Relaxed surfaces of RhCu2GeSe4 (I-42m)

Miller indices refer to the conventional cell with roughly a = 5.6 Å, c = 11.2 Å. A slab's termination, or an adsorbate's site, needn't be the most stable one. Unless it was free, the lattice is the bulk crystal's, which may come from another functional.

A (001) slab with H added as an adsorbate (8 Cu, 4 Ge, 1 H, 4 Rh and 16 Se atoms, net moment 1 μB), relaxed in r2SCAN with the first 22 atoms held:
33
Lattice="5.6115 0 0 0 11.2379 0 0 0 25.3674" pbc="T T F"
Se 4.093 1.174 7.212
Cu 5.56 2.857 7.244
Se 1.497 4.469 7.237
Se 4.093 6.793 7.212
Cu 5.56 8.476 7.244
Se 1.497 10.088 7.237
Rh 2.837 2.839 8.588
Rh 2.837 8.458 8.588
Ge 0.004 0.042 8.706
Ge 0.004 5.661 8.706
Se 1.407 1.503 10.108
Se 4.217 4.213 10.115
Se 1.407 7.122 10.108
Se 4.217 9.832 10.115
Cu 2.81 0.049 11.369
Cu 2.81 5.668 11.369
Cu 0.004 2.859 11.499
Cu 0.004 8.478 11.499
Se 4.213 1.405 12.76
Se 1.412 4.313 12.752
Se 4.213 7.024 12.76
Se 1.412 9.932 12.752
Ge 2.853 2.886 14.126
Ge 2.798 8.476 14.136
Rh 0.065 5.709 14.276
Rh 0.117 0.009 14.439
H 1.051 10.424 15.44
Se 4.299 4.122 15.605
Cu 2.681 5.666 15.625
Se 4.206 9.691 15.638
Se 1.343 1.883 15.665
Se 1.258 7.387 15.653
Cu 2.575 11.233 15.671

A (001) slab (8 Cu, 4 Ge, 4 Rh and 16 Se atoms), relaxed in r2SCAN with the first 22 atoms held:
32
Lattice="5.6115 0 0 0 11.2379 0 0 0 25.3674" pbc="T T F"
Se 4.093 1.174 7.212
Cu 5.56 2.857 7.244
Se 1.497 4.469 7.237
Se 4.093 6.793 7.212
Cu 5.56 8.476 7.244
Se 1.497 10.088 7.237
Rh 2.837 2.839 8.588
Rh 2.837 8.458 8.588
Ge 0.004 0.042 8.706
Ge 0.004 5.661 8.706
Se 1.407 1.503 10.108
Se 4.217 4.213 10.115
Se 1.407 7.122 10.108
Se 4.217 9.832 10.115
Cu 2.81 0.049 11.369
Cu 2.81 5.668 11.369
Cu 0.004 2.859 11.499
Cu 0.004 8.478 11.499
Se 4.213 1.405 12.76
Se 1.412 4.313 12.752
Se 4.213 7.024 12.76
Se 1.412 9.932 12.752
Ge 2.806 2.865 14.163
Ge 2.808 8.484 14.164
Rh 0.026 0.069 14.282
Rh 0.026 5.688 14.28
Cu 2.769 0.047 15.625
Se 4.306 4.048 15.633
Cu 2.764 5.665 15.63
Se 4.308 9.666 15.635
Se 1.294 1.722 15.658
Se 1.291 7.341 15.655
